Relaxed point defects in Ti2Sn3O10 (Cmm2)

Each is one defect in a periodic cell, named by the atoms that it adds and removes. Nearby atoms may have rearranged, and its site needn't be the most stable one. Unless it was free, the lattice is the bulk crystal's, which may come from another functional.

In in place of one Ti atom (InO80Sn24Ti15, charge -1), loosely relaxed in r2SCAN:
120
Lattice="6.6335 -6.643 0 -6.6335 -6.643 0 0 0 -15.5516" pbc="T T T"
Ti -3.311 -3.318 -15.548
O 0.004 -5.396 -14.051
O 0.002 -1.245 -14.051
O 0.004 -12.039 -14.044
Sn 0.002 -9.963 -14.042
O -3.321 -8.716 -14.049
O 3.326 -8.716 -14.049
O 0.002 -7.887 -14.044
Sn -3.315 -6.641 -14.037
Sn 3.319 -6.64 -14.038
O -3.31 -4.566 -14.048
O 3.312 -4.566 -14.048
Sn 0.002 -3.32 -14.037
Ti 0.003 -13.267 -12.535
O -1.348 -9.963 -12.517
O 1.352 -9.962 -12.517
O -1.965 -6.65 -12.506
Ti 0.003 -6.662 -12.534
O 1.972 -6.652 -12.504
O -4.662 -6.632 -12.505
O 4.668 -6.63 -12.507
Ti -3.308 -3.319 -12.524
O -1.343 -3.321 -12.507
O 1.347 -3.32 -12.507
Ti 3.312 -3.319 -12.526
O 0.002 -12.038 -11.014
Sn 0.003 -9.964 -10.958
O -3.344 -8.688 -11.025
O 3.35 -8.688 -11.026
O 0.001 -7.889 -11.015
O 0.003 -5.359 -11.015
O -3.286 -4.594 -11.026
O 3.289 -4.594 -11.025
O 0.002 -1.282 -11.016
Sn -3.312 -6.641 -10.938
Sn 3.322 -6.64 -10.937
Sn 0.003 -3.321 -10.934
O -1.327 -9.961 -9.444
O 1.334 -9.961 -9.446
Sn -0.003 -6.598 -9.376
Sn -3.294 -3.32 -9.379
Sn 3.301 -3.32 -9.379
Sn -0.002 -0.043 -9.377
O -4.586 -6.662 -9.327
O 4.587 -6.661 -9.326
O -2.048 -6.62 -9.326
O 2.049 -6.622 -9.326
O -1.268 -3.322 -9.325
O 1.272 -3.319 -9.323
O 0.005 -12.072 -7.769
In 0.006 -9.958 -7.818
O -3.293 -8.637 -7.769
O 3.295 -8.637 -7.77
O 0.003 -7.854 -7.767
Ti -3.332 -6.658 -7.795
Ti 3.301 -6.659 -7.796
O 0.002 -5.287 -7.768
O -3.343 -4.638 -7.769
O 3.341 -4.638 -7.769
Ti 0.006 -3.303 -7.76
O 0.001 -1.357 -7.77
O -4.633 -6.648 -6.374
O -1.999 -6.627 -6.374
O 2.004 -6.63 -6.375
O 4.639 -6.646 -6.372
O -1.325 -3.323 -6.371
O 1.327 -3.321 -6.371
Ti -3.28 -9.984 -6.325
Ti 3.288 -9.982 -6.323
Ti -0.016 -6.62 -6.348
Ti 6.617 -6.63 -6.331
O -1.393 -9.97 -6.221
O 1.398 -9.964 -6.218
O 0.003 -12.027 -4.805
Sn 0.002 -9.953 -4.753
O -3.358 -8.685 -4.785
O 3.366 -8.685 -4.784
O -0.002 -7.893 -4.805
Sn -3.317 -6.648 -4.788
Sn 3.317 -6.647 -4.788
O 0.004 -5.355 -4.795
O -3.271 -4.602 -4.785
O 3.271 -4.602 -4.785
Sn 0.001 -3.316 -4.788
O 0.001 -1.281 -4.793
O -1.292 -9.966 -3.156
O 1.296 -9.962 -3.156
O -2.026 -6.653 -3.174
O 2.028 -6.658 -3.174
O -4.606 -6.626 -3.174
Sn 0.002 -6.638 -3.174
O 4.609 -6.623 -3.175
Sn -3.307 -3.316 -3.168
O -1.283 -3.321 -3.167
O 1.286 -3.316 -3.167
Sn 3.311 -3.316 -3.169
Sn 0.002 -0.005 -3.171
Sn 0.002 -9.963 -1.573
Sn -3.315 -6.638 -1.584
Sn 3.319 -6.639 -1.585
Sn 0.002 -3.321 -1.583
O 0.003 -12.018 -1.527
O -3.32 -8.691 -1.523
O 3.327 -8.692 -1.523
O 0.001 -7.909 -1.528
O 0.004 -5.375 -1.526
O -3.31 -4.587 -1.525
O 3.311 -4.586 -1.526
O 0.001 -1.267 -1.524
O -1.347 -9.964 -0.022
O 1.35 -9.962 -0.023
O -4.662 -6.639 -0.025
O -1.967 -6.642 -0.025
Ti 0.002 -6.632 -0.005
O 1.972 -6.644 -0.026
O 4.666 -6.636 -0.026
O -1.343 -3.322 -0.025
O 1.347 -3.319 -0.026
Ti 3.314 -3.319 0.001
Ti 0.002 -0.006 -0.005

In in place of one Ti atom (InO80Sn24Ti15, charge +1), loosely relaxed in r2SCAN:
120
Lattice="6.6335 -6.643 0 -6.6335 -6.643 0 0 0 -15.5516" pbc="T T T"
O 0.009 -12.04 -14.056
Sn 0.026 -9.963 -14.054
O -3.311 -8.718 -14.057
O 3.339 -8.718 -14.053
O 0.002 -5.409 -14.053
O 3.322 -4.566 -14.054
Sn 0.006 -3.333 -14.052
O -0.001 -1.251 -14.056
O 0.007 -7.894 -14.05
Sn -3.309 -6.64 -14.042
Sn 3.315 -6.643 -14.04
O -3.299 -4.566 -14.047
Ti -0.006 -13.261 -12.593
Ti -3.312 -9.959 -12.558
Ti -0.004 -6.7 -12.56
O -1.343 -9.97 -12.536
O 1.36 -9.975 -12.517
O -1.962 -6.667 -12.503
O -4.667 -6.621 -12.51
O 1.967 -6.649 -12.503
O 4.667 -6.623 -12.506
Ti -3.286 -3.313 -12.544
O -1.326 -3.324 -12.516
O 1.37 -3.334 -12.537
O 0.014 -1.325 -11.088
O -0.028 -12.062 -11.016
Sn -0.013 -9.982 -10.989
O -3.333 -8.677 -11.013
O 3.366 -8.673 -11.02
O 0.007 -7.897 -10.998
O 0.005 -5.351 -11.015
O -3.223 -4.595 -11.037
O 3.3 -4.577 -11.006
Sn 0.055 -3.34 -10.975
Sn -3.334 -6.632 -10.946
Sn 3.311 -6.623 -10.94
O 1.381 -10.105 -9.521
Sn -0.022 -0.138 -9.494
O -1.257 -9.962 -9.399
Sn -3.273 -9.943 -9.379
Sn -0.016 -6.564 -9.404
Sn -3.255 -3.328 -9.412
O -4.636 -6.596 -9.303
O -2.079 -6.609 -9.318
O 2.039 -6.638 -9.318
O 4.598 -6.617 -9.3
O -1.225 -3.243 -9.334
O 1.294 -3.237 -9.309
In 0.244 -9.74 -7.904
O 3.246 -8.658 -7.804
O -0.057 -7.761 -7.776
Ti 3.284 -6.692 -7.787
Ti -3.315 -6.616 -7.794
O -0.006 -5.219 -7.787
O 3.268 -4.655 -7.776
O -3.302 -4.626 -7.772
Ti -0.02 -3.344 -7.831
O -0.021 -1.151 -7.763
O -3.238 -8.659 -7.717
O -0.544 -11.577 -7.121
O -1.238 -10.451 -6.371
O -4.697 -6.603 -6.396
O -2.017 -6.582 -6.375
O 1.957 -6.643 -6.364
Ti 3.166 -3.395 -6.361
O -1.298 -3.257 -6.385
O 1.299 -3.257 -6.357
O 4.572 -6.748 -6.336
Ti -0.025 -6.61 -6.285
Ti -3.296 -3.327 -6.291
O 1.432 -9.912 -6.22
Ti 6.567 -6.683 -6.205
O -3.21 -8.722 -4.872
O -0.071 -7.943 -4.859
O 3.379 -8.705 -4.769
Sn -3.347 -6.66 -4.801
Sn 3.282 -6.663 -4.762
O 0.005 -5.361 -4.793
O -3.274 -4.603 -4.794
O 3.25 -4.609 -4.806
Sn -0.027 -3.323 -4.769
O -0.036 -1.267 -4.767
O 0.053 -12.052 -4.694
Sn 0.084 -10.015 -4.734
Sn -3.294 -9.959 -3.187
O -1.261 -9.983 -3.192
O -4.606 -6.71 -3.181
Sn -0.024 -6.677 -3.166
O 1.995 -6.692 -3.178
O -2.036 -6.649 -3.2
O 4.593 -6.626 -3.167
O -1.271 -3.333 -3.161
O 1.305 -3.27 -3.204
O 1.323 -9.939 -3.136
Sn -3.288 -3.33 -3.144
Sn -0.009 -0.009 -3.097
Sn 0.006 -9.962 -1.564
Sn -3.309 -6.656 -1.586
Sn 3.305 -6.645 -1.577
O 3.307 -4.591 -1.552
Sn 0.034 -3.336 -1.585
O 0.018 -12.01 -1.504
O -3.287 -8.704 -1.544
O 3.342 -8.696 -1.518
O -0.019 -7.921 -1.531
O 0.016 -5.384 -1.546
O -3.311 -4.607 -1.53
O -0.006 -1.286 -1.505
Ti -3.305 -9.971 -0.013
O -1.341 -9.975 -0.022
O 1.365 -9.959 -0.029
O -4.659 -6.657 -0.028
O -1.961 -6.64 -0.03
Ti -0.001 -6.617 -0.012
O 1.966 -6.645 -0.025
O 4.667 -6.632 -0.026
Ti -3.298 -3.324 -0.002
O -1.331 -3.342 -0.041
O 1.361 -3.326 -0.031
Ti 0.001 -0.016 -0.002

In in place of one Ti atom (InO80Sn24Ti15, atomic moments summing to 0.8 μB), loosely relaxed in r2SCAN:
120
Lattice="6.6335 -6.643 0 -6.6335 -6.643 0 0 0 -15.5516" pbc="T T T"
Ti 6.63 -6.645 -15.544
O -0.002 -12.038 -14.036
Sn -0.004 -9.96 -14.033
O -3.322 -8.72 -14.035
O 3.316 -8.72 -14.035
O -0.003 -7.889 -14.036
Sn -3.321 -6.644 -14.034
Sn 3.314 -6.644 -14.032
O -0.002 -5.399 -14.037
O -3.323 -4.568 -14.035
O 3.316 -4.568 -14.035
Sn -0.003 -3.327 -14.032
O -0.003 -1.249 -14.037
O -1.353 -9.959 -12.498
O 1.346 -9.959 -12.497
Ti 3.314 -9.966 -12.535
O -4.668 -6.644 -12.496
O -1.972 -6.644 -12.499
Ti -0.002 -6.645 -12.533
O 1.966 -6.644 -12.498
O 4.662 -6.644 -12.496
Ti 6.631 -6.643 -12.548
O -1.353 -3.329 -12.498
O 1.347 -3.329 -12.498
Ti 3.314 -3.323 -12.536
O -0.002 -12.009 -11.022
O -3.331 -8.693 -11.003
O 3.325 -8.693 -11.003
O -0.002 -7.91 -11.01
O -0.002 -5.377 -11.01
O -3.331 -4.595 -11.003
O 3.325 -4.594 -11.003
O -0.002 -1.28 -11.023
Sn -0.004 -9.957 -10.937
Sn -3.313 -6.644 -10.936
Sn 3.306 -6.644 -10.936
Sn -0.004 -3.331 -10.938
Sn -0.004 -6.643 -9.377
Sn 6.628 -6.646 -9.414
Sn -3.316 -3.322 -9.378
Sn 3.318 -3.322 -9.378
O -1.28 -9.914 -9.331
O 1.278 -9.915 -9.332
O -4.577 -6.644 -9.318
O -2.036 -6.645 -9.323
O 2.029 -6.644 -9.323
O 4.57 -6.644 -9.32
O -1.281 -3.375 -9.332
O 1.278 -3.374 -9.332
O -0.002 -11.892 -7.926
O -0.002 -1.398 -7.927
Ti 0.009 -10.006 -7.812
O -3.311 -8.649 -7.766
O 3.305 -8.65 -7.767
O -0.002 -7.966 -7.764
Ti -3.323 -6.636 -7.803
Ti 3.31 -6.636 -7.8
O -0.002 -5.32 -7.765
O -3.311 -4.643 -7.768
O 3.304 -4.641 -7.768
Ti 0.009 -3.288 -7.813
O -1.324 -9.988 -6.373
O 1.318 -9.988 -6.373
O -4.538 -6.646 -6.378
O -1.962 -6.644 -6.377
Ti -0.005 -6.648 -6.354
O 1.961 -6.644 -6.378
O 4.533 -6.645 -6.378
O -1.325 -3.3 -6.372
O 1.317 -3.299 -6.373
Ti -3.31 -9.957 -6.333
Ti -3.309 -3.313 -6.332
In -0.004 -0.004 -6.302
Sn -0.002 -9.943 -4.769
O -3.301 -8.698 -4.807
O 3.297 -8.698 -4.807
O -0.002 -7.908 -4.804
Sn -3.284 -6.642 -4.777
Sn 3.279 -6.642 -4.776
O -0.001 -5.38 -4.803
O -3.303 -4.59 -4.806
O 3.296 -4.59 -4.806
Sn -0.002 -3.347 -4.768
O -0.002 -11.953 -4.673
O -0.004 -1.338 -4.672
O -1.299 -9.916 -3.16
O 1.293 -9.914 -3.159
O -4.592 -6.645 -3.174
O -2.021 -6.644 -3.165
Sn -0.003 -6.644 -3.158
O 2.014 -6.646 -3.164
O 4.586 -6.643 -3.174
O -1.3 -3.374 -3.159
O 1.293 -3.373 -3.158
Sn -3.32 -3.325 -3.16
Sn 3.313 -3.325 -3.16
Sn 6.63 -6.644 -3.137
Sn -0.004 -9.96 -1.573
Sn -3.324 -6.645 -1.572
Sn 3.318 -6.646 -1.573
Sn -0.004 -3.327 -1.573
O -0.003 -12.013 -1.504
O -3.331 -8.697 -1.519
O 3.326 -8.697 -1.518
O -0.004 -7.908 -1.514
O -0.003 -5.379 -1.513
O -3.333 -4.593 -1.517
O 3.325 -4.593 -1.516
O -0.004 -1.274 -1.504
O -1.352 -9.96 -0.015
O 1.346 -9.959 -0.016
Ti 3.313 -9.966 0
O -4.671 -6.645 -0.014
O -1.974 -6.644 -0.018
Ti -0.003 -6.643 0.001
O 1.969 -6.645 -0.018
O 4.664 -6.644 -0.013
O -1.352 -3.329 -0.015
O 1.346 -3.327 -0.016
Ti 3.313 -3.322 -0.001
